Relaxed structures from a DFT study of these cases:
- the reaction O-H* + HfCl4 → O-HfCl3* + HCl on β-Si3N4(0001) with 6.0 OH and 6.0 NH per nm²
- the reaction N-H* + HfCl4 → N-HfCl3* + HCl on β-Si3N4(0001) with 6.0 OH and 6.0 NH per nm²
- HfCl4 adsorbed on β-Si3N4(0001) with 6.0 OH and 6.0 NH per nm²

They can include metastable forms and reference structures, such as a clean host or a free molecule. Learned potentials proposed many of the starting structures, and made any amorphous part.

A slab (H36N60O9Si45), relaxed in r2SCAN+rVV10 with the first 60 atoms held:
150
Lattice="13.1581 0 0 -6.5791 11.3953 0 0 0 27.5" pbc="T T F"
H 10.907 0.976 6
H 6.859 1.361 6
H 1.971 1.461 6
H 4.328 4.775 6
H 0.28 5.159 6
H 8.55 5.26 6
H -2.251 8.573 6
H 6.859 8.958 6
H 1.971 9.058 6
H 4.546 1.866 6.36
H -0.657 2.727 6.36
H 9.268 3.005 6.359
H -2.033 5.664 6.36
H 5.922 6.525 6.36
H 2.69 6.803 6.359
H 4.546 9.463 6.36
H -0.657 10.323 6.36
H -3.89 10.602 6.359
N 8.772 0 7.197
Si 10.487 0.212 7.197
Si 7.731 1.378 7.197
Si 1.52 2.207 7.197
N -0.203 2.392 7.197
N 4.609 2.426 7.197
N 8.752 2.779 7.197
N 2.193 3.798 7.197
Si 3.908 4.011 7.197
Si 1.152 5.177 7.197
Si 8.099 6.006 7.197
N -1.97 6.225 7.197
N 6.376 6.19 7.197
N 2.173 6.577 7.197
N -4.386 7.597 7.197
Si -2.672 7.809 7.197
Si 7.731 8.975 7.197
Si 1.52 9.804 7.197
N -0.203 9.989 7.197
N 4.609 10.023 7.197
N -4.406 10.375 7.197
N 4.386 0 8.649
N 10.985 1.02 8.649
N 1.97 1.372 8.649
N 6.782 1.406 8.649
Si 5.059 1.591 8.649
Si -1.152 2.42 8.649
Si 9.251 3.586 8.649
N -2.193 3.798 8.649
N 4.406 4.818 8.649
N 0.203 5.205 8.649
N 8.549 5.171 8.649
Si -1.52 5.39 8.649
Si 5.427 6.218 8.649
Si 2.672 7.384 8.649
N 4.386 7.597 8.649
N -2.173 8.617 8.649
N 1.97 8.969 8.649
N 6.782 9.003 8.649
Si 5.059 9.188 8.649
Si -1.152 10.017 8.649
Si -3.908 11.183 8.649
N 8.772 0 10.12
Si 10.493 0.194 10.098
Si 7.743 1.394 10.098
Si 1.505 2.206 10.095
N -0.219 2.392 10.097
N 4.617 2.413 10.103
N 8.768 2.793 10.101
N 2.193 3.795 10.121
Si 3.912 4 10.099
Si 1.159 5.183 10.097
Si 8.09 6.008 10.1
N -1.957 6.214 10.099
N 6.36 6.189 10.099
N 2.18 6.587 10.1
N -4.389 7.6 10.111
Si -2.669 7.801 10.098
Si 7.737 8.987 10.101
Si 1.503 9.807 10.098
N -0.221 9.998 10.098
N 4.61 10.001 10.101
N -4.396 10.389 10.098
N 10.996 0.989 11.549
N 1.946 1.372 11.546
N 8.56 5.189 11.541
N -2.186 8.616 11.538
N 1.94 8.971 11.549
N 6.802 1.431 11.551
Si 5.085 1.587 11.562
Si -1.169 2.401 11.555
Si 9.252 3.613 11.564
N 4.4 4.803 11.558
N 0.221 5.199 11.554
Si -1.506 5.394 11.567
Si 5.43 6.205 11.569
Si 2.663 7.403 11.559
N 6.796 9.027 11.552
Si 5.078 9.176 11.567
Si -1.168 10.005 11.559
Si -3.913 11.191 11.563
N 4.386 0.007 11.664
N -2.183 3.796 11.659
N 4.381 7.589 11.662
N 6.452 6.19 12.922
N -1.977 6.29 12.931
Si 10.47 0.219 13.017
Si 7.738 1.364 13.017
Si 1.533 2.202 13.005
N -0.168 2.406 12.963
N 4.571 2.441 12.981
N 8.762 2.735 12.962
Si 3.896 4.016 13.002
Si 1.149 5.147 13
Si 8.141 6.017 13.02
N 2.169 6.525 12.97
Si -2.683 7.829 13.012
Si 7.72 8.945 13.028
Si 1.533 9.816 13.015
N -0.167 10.022 12.962
N 4.561 10.037 12.968
N -4.407 10.331 12.971
N -4.377 7.606 13.143
N 8.772 0 13.154
N 2.196 3.784 13.155
H 4.077 1.81 13.611
H 9.514 2.682 13.647
H -0.493 3.121 13.61
H 2.955 6.442 13.613
H 4.116 9.414 13.64
H -3.629 10.221 13.622
H -0.481 10.723 13.631
H -1.994 5.755 13.791
H 5.995 6.458 13.785
H 1.894 0.425 14.225
H 11.862 1.38 14.228
H 6.016 1.966 14.203
H 1.837 8.025 14.213
O 10.942 1.083 14.321
O 6.749 1.338 14.317
O 2.055 1.382 14.321
H 8.38 4.265 14.302
O 4.376 4.931 14.29
O 0.129 5.108 14.3
O 8.618 5.201 14.347
O -2.233 8.699 14.321
H -1.305 8.974 14.267
O 2.04 8.969 14.317
O 6.766 8.953 14.346
H 6.036 9.585 14.264
H 4.109 4.596 15.15
H 0.533 4.789 15.111
